Relaxed structures from a DFT study of Ni on Ge's site at the 90° Shockley partial in Ge (Fd-3m)

They can include metastable forms and reference structures, such as a clean host or a free molecule. Learned potentials proposed many of the starting structures, and made any amorphous part.

The defect in the dipole's cell (Ge575Ni, charge -1, net moment 1 μB), relaxed in r2SCAN:
576
Lattice="19.6782 -19.7375 0.0104 21.9969 19.7375 -0.0297 0 0 16.0607" pbc="T T T"
Ge 22.77 -16.019 0.004
Ge 22.686 -13.56 0.006
Ge 24.966 -12.692 0.008
Ge 11.001 -10.307 0.008
Ge 18.013 -10.285 0.005
Ge 24.949 -10.249 0.01
Ge 20.34 -9.457 0.008
Ge 20.385 -6.993 0.013
Ge 27.282 -6.99 0.011
Ge 15.737 -6.166 0.003
Ge 22.713 -6.162 0.013
Ge 29.588 -6.202 0.035
Ge 8.613 -6.143 0.004
Ge 15.845 -3.695 0.008
Ge 22.833 -3.702 0.018
Ge 3.823 -2.876 0.009
Ge 18.222 -2.885 0.012
Ge 25.168 -2.868 0.016
Ge 18.538 -0.432 0.02
Ge 25.457 -0.417 0.006
Ge 1.104 0.412 0.002
Ge 20.876 0.412 0.008
Ge 28.146 2.848 0.021
Ge 7.665 2.919 -0.007
Ge 21.155 2.865 0.015
Ge 14.356 3.015 0.022
Ge 23.499 3.701 0.018
Ge 16.662 3.755 0.012
Ge 30.619 6.106 0.027
Ge 16.721 6.19 0.011
Ge 23.608 6.163 0.009
Ge 32.975 6.92 -0.021
Ge 19.027 6.996 0.006
Ge 25.947 6.98 0.013
Ge 19.048 9.443 0.001
Ge 25.979 9.448 0
Ge 12.157 9.459 -0.01
Ge 14.46 10.242 0.024
Ge 21.35 10.277 -0.007
Ge 28.313 10.264 0.005
Ge 14.436 12.672 0.049
Ge 21.313 12.734 -0.019
Ge 28.289 12.742 -0.012
Ge 16.726 13.477 -0.017
Ge 23.617 13.564 -0.02
Ge 29.648 -3.761 0.063
Ge 31.955 -3.023 0.128
Ge 3.476 -0.413 0.066
Ge 7.944 0.45 0.067
Ge 30.55 3.611 0.057
Ge 13.93 0.636 0.282
Ge 32.355 -0.646 0.62
Ge 11.606 0.646 1.308
Ge 34.705 -0.626 1.649
Ge 11.038 2.998 1.844
Ge 12.202 -6.086 1.94
Ge 12.24 -3.579 1.875
Ge 39.275 0.398 1.894
Ge 8.711 7.069 1.942
Ge 21.954 19.306 1.948
Ge 17.005 -16.869 1.984
Ge 19.306 -16.027 2.001
Ge 19.215 -13.568 2.006
Ge 26.118 -13.525 2
Ge 14.487 -12.81 2.005
Ge 21.521 -12.738 2.01
Ge 14.497 -10.309 2.003
Ge 21.499 -10.279 2.013
Ge 28.377 -10.247 1.99
Ge 16.837 -9.472 2.016
Ge 30.692 -9.498 2.012
Ge 9.836 -9.439 2.019
Ge 23.804 -9.44 2.018
Ge 30.691 -7.081 2.024
Ge 16.882 -6.99 2.023
Ge 23.842 -6.988 2.023
Ge 9.846 -6.928 2.007
Ge 19.23 -6.175 2.023
Ge 26.152 -6.168 2.018
Ge 5.032 -3.685 2.022
Ge 19.345 -3.707 2.031
Ge 26.251 -3.713 2.031
Ge 35.21 -3.007 1.976
Ge 21.697 -2.878 2.026
Ge 7.355 -2.825 2.037
Ge 14.689 -2.821 1.993
Ge 21.957 -0.42 2.031
Ge 28.756 -0.438 2.046
Ge 24.31 0.418 2.011
Ge 4.252 2.888 2.005
Ge 17.722 2.87 2.025
Ge 24.636 2.87 2.031
Ge 34.136 3.506 1.971
Ge 20.044 3.695 2.026
Ge 27.017 3.676 2.044
Ge 6.499 3.77 1.977
Ge 13.268 3.894 2.003
Ge 34.141 6.034 1.978
Ge 27.111 6.15 2.024
Ge 20.147 6.152 2.015
Ge 13.295 6.3 2.016
Ge 29.473 6.94 2.05
Ge 15.609 7.022 2.019
Ge 22.465 6.99 2.016
Ge 15.613 9.447 2.026
Ge 29.499 9.439 2.017
Ge 22.5 9.453 2.005
Ge 17.907 10.262 2.01
Ge 24.819 10.283 2.004
Ge 17.87 12.703 2.001
Ge 24.794 12.749 1.993
Ge 20.149 13.554 1.986
Ge 27.115 13.583 1.995
Ge 20.046 16.008 1.966
Ge 22.322 16.849 1.97
Ge 32.98 -6.292 2.096
Ge 28.56 -2.908 2.063
Ge 15.187 -0.389 2.093
Ge 4.655 0.436 2.072
Ge 17.506 0.414 2.053
Ge 31.671 2.745 2.101
Ge 32.963 -3.871 2.151
Ge 7.073 -0.354 2.189
Ge 31.06 0.331 2.423
Ge 11.745 -0.358 3.614
Ge 35.738 0.342 3.748
Ge 11.136 -2.767 3.911
Ge 38.152 -0.443 3.887
Ge 35.465 2.813 3.949
Ge 9.88 3.855 3.864
Ge 9.868 6.278 3.926
Ge 20.49 -16.853 4.008
Ge 22.772 -16.013 4.02
Ge 15.715 -13.592 4.006
Ge 22.679 -13.561 4.019
Ge 18.036 -12.757 4.014
Ge 24.969 -12.728 4.017
Ge 11.004 -10.308 4.02
Ge 18.02 -10.289 4.018
Ge 24.938 -10.284 4.021
Ge 20.343 -9.463 4.022
Ge 27.231 -9.464 4.007
Ge 13.334 -9.434 4.003
Ge 20.385 -7.001 4.027
Ge 27.241 -7.036 4.025
Ge 13.357 -6.928 3.984
Ge 29.55 -6.303 4.026
Ge 22.706 -6.167 4.031
Ge 8.684 -6.054 4.026
Ge 15.722 -6.135 4.029
Ge 29.575 -3.897 4.048
Ge 36.329 -3.768 4.009
Ge 15.802 -3.653 4.041
Ge 22.818 -3.71 4.035
Ge 8.671 -3.531 4.018
Ge 3.796 -2.882 4.015
Ge 18.201 -2.87 4.044
Ge 25.14 -2.884 4.037
Ge 3.447 -0.421 4.009
Ge 25.351 -0.425 4.042
Ge 1.108 0.42 3.964
Ge 27.66 0.384 4.037
Ge 14.291 2.905 3.989
Ge 21.162 2.866 4.037
Ge 7.612 3.018 4.012
Ge 16.608 3.698 4.027
Ge 23.505 3.702 4.039
Ge 37.788 3.675 3.964
Ge 16.7 6.149 4.024
Ge 23.617 6.169 4.025
Ge 32.991 6.917 4
Ge 19.01 6.969 4.02
Ge 25.957 6.994 4.027
Ge 12.157 7.068 4.022
Ge 19.041 9.419 4.011
Ge 12.154 9.486 4.03
Ge 25.997 9.471 4.012
Ge 14.471 10.233 4.039
Ge 21.339 10.267 4.01
Ge 28.336 10.305 4.016
Ge 21.306 12.726 3.994
Ge 28.336 12.8 4.001
Ge 16.72 13.522 4.006
Ge 23.606 13.557 3.994
Ge 23.501 16.015 3.978
Ge 18.897 16.846 3.972
Ge 18.51 -0.417 4.11
Ge 14.042 0.442 4.074
Ge 20.88 0.411 4.077
Ge 28.153 2.819 4.068
Ge 30.598 3.573 4.146
Ge 30.635 6.079 4.078
Ge 14.456 12.653 4.066
Ge 31.808 -3.012 4.171
Ge 8.041 0.629 4.294
Ge 31.229 -0.663 4.71
Ge 10.352 0.639 5.341
Ge 28.945 -0.638 5.827
Ge 34.9 -0.453 5.882
Ge 39.341 0.408 5.893
Ge 10.914 2.981 5.873
Ge 17.001 -16.867 6.008
Ge 19.305 -16.031 6.02
Ge 19.215 -13.57 6.026
Ge 26.115 -13.509 6.041
Ge 14.546 -12.747 6.017
Ge 21.521 -12.743 6.03
Ge 14.527 -10.267 6.009
Ge 21.494 -10.285 6.033
Ge 28.385 -10.256 6.01
Ge 23.798 -9.456 6.03
Ge 30.686 -9.459 6.045
Ge 9.837 -9.445 6.031
Ge 16.862 -9.45 6.025
Ge 16.901 -6.98 6.027
Ge 23.828 -7.007 6.039
Ge 9.846 -6.938 6.029
Ge 19.246 -6.169 6.035
Ge 26.134 -6.2 6.036
Ge 12.197 -6.093 6.009
Ge 26.204 -3.763 6.05
Ge 5.01 -3.701 6.016
Ge 19.363 -3.707 6.041
Ge 12.229 -3.589 5.987
Ge 28.507 -3.021 6.042
Ge 21.714 -2.875 6.05
Ge 35.177 -2.925 5.998
Ge 7.315 -2.819 6.013
Ge 4.475 0.431 6.048
Ge 4.253 2.9 6.019
Ge 17.706 2.864 6.042
Ge 13.226 3.74 6.006
Ge 20.036 3.687 6.041
Ge 34.303 3.657 6.003
Ge 6.506 3.793 6.04
Ge 20.143 6.148 6.03
Ge 34.224 6.135 6.002
Ge 13.262 6.187 6.016
Ge 27.11 6.157 6.038
Ge 8.726 7.048 5.962
Ge 15.575 6.974 6.03
Ge 22.463 6.983 6.03
Ge 15.6 9.41 6.039
Ge 22.497 9.446 6.018
Ge 29.496 9.452 6.027
Ge 17.898 10.237 6.012
Ge 24.816 10.274 6.018
Ge 17.876 12.681 5.995
Ge 24.786 12.74 6.003
Ge 20.151 13.552 5.998
Ge 27.103 13.571 6.004
Ge 20.063 16.011 5.98
Ge 22.34 16.853 5.986
Ge 22.026 19.318 5.95
Ge 30.686 -7.038 6.057
Ge 32.99 -6.278 6.076
Ge 32.965 -3.858 6.125
Ge 14.645 -2.819 6.075
Ge 6.787 -0.382 6.119
Ge 22.014 -0.423 6.075
Ge 17.337 0.42 6.121
Ge 24.354 0.418 6.085
Ge 31.98 2.795 6.127
Ge 24.642 2.874 6.051
Ge 27.012 3.686 6.058
Ge 29.465 6.961 6.057
Ge 14.906 -0.352 6.216
Ge 32.629 0.382 6.376
Ge 10.22 -0.39 7.62
Ge 10.853 -2.802 7.915
Ge 38.345 -0.44 7.936
Ge 36.05 0.381 7.853
Ge 9.881 3.843 7.915
Ge 20.485 -16.855 8.034
Ge 22.77 -16.017 8.038
Ge 15.729 -13.568 8.032
Ge 22.687 -13.558 8.039
Ge 18.047 -12.738 8.037
Ge 24.968 -12.69 8.041
Ge 11.009 -10.298 8.039
Ge 18.025 -10.27 8.039
Ge 24.951 -10.246 8.042
Ge 13.347 -9.456 8.02
Ge 20.349 -9.448 8.043
Ge 27.253 -9.425 8.019
Ge 13.385 -6.967 8
Ge 20.393 -6.984 8.049
Ge 27.286 -6.983 8.042
Ge 15.742 -6.161 8.037
Ge 8.613 -6.142 8.033
Ge 36.347 -3.81 7.968
Ge 8.527 -3.665 8.023
Ge 15.851 -3.691 8.043
Ge 3.824 -2.872 8.041
Ge 25.599 -0.427 8.025
Ge 28.049 0.339 7.976
Ge 1.106 0.415 8.041
Ge 28.229 2.814 8.017
Ge 35.513 2.814 8.013
Ge 7.662 2.921 8.023
Ge 37.813 3.701 8.006
Ge 16.658 3.756 8.044
Ge 30.653 6.079 8.043
Ge 16.719 6.191 8.042
Ge 23.609 6.161 8.042
Ge 9.86 6.267 7.972
Ge 32.998 6.933 8.011
Ge 12.158 7.043 8.018
Ge 19.025 6.996 8.033
Ge 25.949 6.977 8.043
Ge 19.049 9.442 8.024
Ge 25.98 9.448 8.029
Ge 12.157 9.468 8.029
Ge 14.468 10.235 8.044
Ge 21.349 10.28 8.022
Ge 28.312 10.27 8.032
Ge 21.315 12.737 8.009
Ge 28.287 12.747 8.017
Ge 16.734 13.493 7.991
Ge 23.617 13.569 8.011
Ge 23.519 16.029 8.002
Ge 18.907 16.831 7.981
Ge 22.721 -6.157 8.052
Ge 29.593 -6.181 8.065
Ge 22.842 -3.694 8.062
Ge 29.647 -3.735 8.083
Ge 18.229 -2.882 8.051
Ge 25.18 -2.867 8.065
Ge 3.477 -0.41 8.101
Ge 18.553 -0.43 8.067
Ge 20.899 0.409 8.068
Ge 7.936 0.451 8.095
Ge 21.16 2.864 8.052
Ge 14.353 3.014 8.054
Ge 30.64 3.571 8.086
Ge 23.504 3.697 8.056
Ge 14.452 12.662 8.063
Ge 31.966 -2.999 8.174
Ge 13.924 0.635 8.313
Ge 32.49 -0.635 8.626
Ge 11.599 0.646 9.338
Ge 34.799 -0.669 9.646
Ge 12.239 -3.578 9.906
Ge 11.036 2.998 9.874
Ge 17.018 -16.864 10.04
Ge 19.316 -16.02 10.045
Ge 19.223 -13.561 10.045
Ge 26.121 -13.519 10.033
Ge 14.498 -12.798 10.039
Ge 21.529 -12.73 10.046
Ge 14.504 -10.301 10.036
Ge 21.509 -10.271 10.047
Ge 28.382 -10.236 10.025
Ge 16.844 -9.464 10.05
Ge 30.691 -9.473 10.049
Ge 9.838 -9.437 10.048
Ge 9.846 -6.926 10.037
Ge 12.202 -6.085 9.972
Ge 35.244 -3.052 9.985
Ge 14.687 -2.82 10.024
Ge 39.333 0.408 9.989
Ge 4.253 2.891 10.039
Ge 24.673 2.863 10.049
Ge 34.152 3.525 10.013
Ge 27.059 3.647 10.043
Ge 6.499 3.774 10.01
Ge 13.266 3.894 10.033
Ge 34.158 6.046 10.01
Ge 27.127 6.13 10.037
Ge 20.145 6.157 10.044
Ge 13.294 6.299 10.046
Ge 15.607 7.024 10.048
Ge 22.464 6.993 10.044
Ge 8.712 7.077 9.975
Ge 29.502 9.438 10.033
Ge 22.498 9.455 10.034
Ge 17.908 10.261 10.03
Ge 24.818 10.283 10.032
Ge 17.872 12.699 10.014
Ge 24.792 12.75 10.023
Ge 20.152 13.549 10.017
Ge 27.113 13.584 10.026
Ge 20.052 16.001 9.997
Ge 22.327 16.847 10.007
Ge 21.992 19.308 10.015
Ge 23.815 -9.428 10.052
Ge 16.889 -6.983 10.057
Ge 23.863 -6.975 10.058
Ge 30.698 -7.047 10.064
Ge 33.001 -6.311 10.102
Ge 19.238 -6.168 10.059
Ge 26.176 -6.147 10.056
Ge 5.029 -3.684 10.055
Ge 19.359 -3.7 10.07
Ge 26.298 -3.693 10.072
Ge 21.717 -2.871 10.07
Ge 28.616 -2.876 10.112
Ge 7.353 -2.825 10.068
Ge 15.182 -0.388 10.123
Ge 22.041 -0.419 10.07
Ge 29.021 -0.437 10.113
Ge 4.654 0.438 10.109
Ge 17.499 0.417 10.084
Ge 24.445 0.402 10.051
Ge 31.735 2.683 10.137
Ge 17.72 2.874 10.056
Ge 20.042 3.7 10.055
Ge 29.483 6.939 10.051
Ge 15.613 9.449 10.054
Ge 32.994 -3.902 10.178
Ge 7.072 -0.354 10.222
Ge 31.38 0.215 10.611
Ge 11.741 -0.358 11.642
Ge 35.656 0.288 11.795
Ge 11.133 -2.767 11.941
Ge 38.118 -0.465 11.928
Ge 9.88 3.854 11.894
Ge 20.501 -16.848 12.049
Ge 15.701 -13.609 12.042
Ge 18.027 -12.763 12.05
Ge 13.333 -9.434 12.034
Ge 27.263 -9.411 12.04
Ge 13.356 -6.928 12.015
Ge 36.348 -3.822 12.023
Ge 8.67 -3.533 12.049
Ge 1.127 0.424 12.024
Ge 35.427 2.768 11.994
Ge 14.291 2.905 12.018
Ge 7.613 3.017 12.043
Ge 37.758 3.653 12.007
Ge 23.621 6.166 12.046
Ge 9.868 6.278 11.956
Ge 32.986 6.922 12.023
Ge 19.008 6.975 12.049
Ge 25.964 6.984 12.04
Ge 19.037 9.425 12.04
Ge 25.999 9.463 12.034
Ge 21.338 10.266 12.04
Ge 28.338 10.299 12.038
Ge 21.304 12.723 12.028
Ge 28.336 12.795 12.029
Ge 16.727 13.485 12.028
Ge 23.605 13.553 12.027
Ge 23.498 16.01 12.015
Ge 18.898 16.831 12.002
Ge 22.782 -16.002 12.056
Ge 22.693 -13.547 12.053
Ge 24.983 -12.705 12.051
Ge 11.005 -10.306 12.051
Ge 18.019 -10.292 12.051
Ge 24.966 -10.252 12.054
Ge 20.345 -9.46 12.054
Ge 20.397 -6.996 12.059
Ge 27.308 -6.965 12.059
Ge 22.724 -6.155 12.064
Ge 29.62 -6.165 12.069
Ge 8.683 -6.055 12.056
Ge 15.72 -6.135 12.06
Ge 15.801 -3.652 12.071
Ge 22.855 -3.696 12.072
Ge 29.769 -3.715 12.087
Ge 3.794 -2.885 12.051
Ge 18.2 -2.868 12.072
Ge 25.191 -2.861 12.078
Ge 32.029 -2.765 12.144
Ge 3.458 -0.422 12.056
Ge 18.515 -0.415 12.129
Ge 25.526 -0.414 12.102
Ge 14.036 0.442 12.101
Ge 20.892 0.412 12.084
Ge 27.911 0.385 12.123
Ge 28.185 2.843 12.089
Ge 21.17 2.868 12.058
Ge 30.59 3.615 12.118
Ge 16.605 3.704 12.057
Ge 23.518 3.699 12.051
Ge 30.633 6.104 12.082
Ge 16.697 6.156 12.056
Ge 12.156 7.069 12.051
Ge 12.153 9.488 12.058
Ge 14.469 10.231 12.07
Ge 14.451 12.648 12.096
Ge 8.043 0.629 12.326
Ni 32.634 -0.517 12.476
Ge 10.354 0.639 13.372
Ge 34.591 -0.66 13.805
Ge 39.299 0.391 13.928
Ge 10.916 2.981 13.903
Ge 16.991 -16.88 14.037
Ge 14.499 -12.792 14.045
Ge 14.505 -10.299 14.038
Ge 28.385 -10.256 14.038
Ge 12.195 -6.094 14.038
Ge 5.012 -3.708 14.048
Ge 12.226 -3.59 14.016
Ge 35.216 -3.027 14.031
Ge 7.315 -2.822 14.044
Ge 34.178 3.557 14.025
Ge 13.228 3.739 14.034
Ge 34.162 6.066 14.028
Ge 13.263 6.184 14.043
Ge 8.726 7.048 13.991
Ge 22.498 9.444 14.046
Ge 17.897 10.235 14.049
Ge 24.819 10.267 14.044
Ge 17.869 12.675 14.036
Ge 24.787 12.734 14.033
Ge 20.146 13.547 14.033
Ge 27.105 13.564 14.034
Ge 20.051 16.004 14.018
Ge 22.329 16.848 14.021
Ge 22.002 19.312 13.988
Ge 19.297 -16.034 14.052
Ge 19.214 -13.572 14.057
Ge 26.117 -13.508 14.071
Ge 21.522 -12.737 14.061
Ge 21.505 -10.275 14.063
Ge 16.844 -9.47 14.054
Ge 30.681 -9.459 14.07
Ge 9.835 -9.446 14.06
Ge 23.814 -9.433 14.059
Ge 16.891 -6.994 14.055
Ge 23.863 -6.976 14.068
Ge 30.686 -7.039 14.082
Ge 9.845 -6.939 14.059
Ge 32.98 -6.286 14.112
Ge 19.238 -6.176 14.062
Ge 26.179 -6.143 14.066
Ge 32.968 -3.872 14.117
Ge 19.359 -3.713 14.065
Ge 26.307 -3.689 14.08
Ge 21.712 -2.876 14.069
Ge 28.644 -2.893 14.088
Ge 14.642 -2.819 14.103
Ge 29.122 -0.466 14.13
Ge 22.011 -0.423 14.078
Ge 4.489 0.432 14.086
Ge 17.332 0.422 14.138
Ge 24.35 0.423 14.068
Ge 31.779 2.756 14.137
Ge 4.26 2.901 14.051
Ge 17.707 2.866 14.067
Ge 24.638 2.878 14.071
Ge 20.039 3.691 14.062
Ge 27.005 3.696 14.071
Ge 6.51 3.794 14.071
Ge 20.143 6.152 14.057
Ge 27.104 6.163 14.062
Ge 15.573 6.979 14.064
Ge 22.467 6.981 14.054
Ge 29.459 6.965 14.075
Ge 15.594 9.417 14.076
Ge 29.493 9.453 14.054
Ge 6.796 -0.384 14.154
Ge 14.902 -0.351 14.24
Ge 31.651 0.258 14.382
Ge 10.227 -0.39 15.652
Ge 35.808 0.315 15.763
Ge 10.855 -2.803 15.946
Ge 38.187 -0.454 15.916
Ge 9.884 3.841 15.945
Ge 13.338 -9.465 16.048
Ge 27.25 -9.43 16.047
Ge 13.38 -6.973 16.028
Ge 36.333 -3.834 16.038
Ge 27.827 0.395 16.035
Ge 35.447 2.772 16.007
Ge 37.766 3.668 16.02
Ge 9.861 6.264 16
Ge 12.16 7.037 16.044
Ge 23.517 16.024 16.031
Ge 18.884 16.83 16.016
Ge 20.487 -16.858 16.058
Ge 15.701 -13.596 16.055
Ge 18.026 -12.756 16.063
Ge 8.529 -3.666 16.053
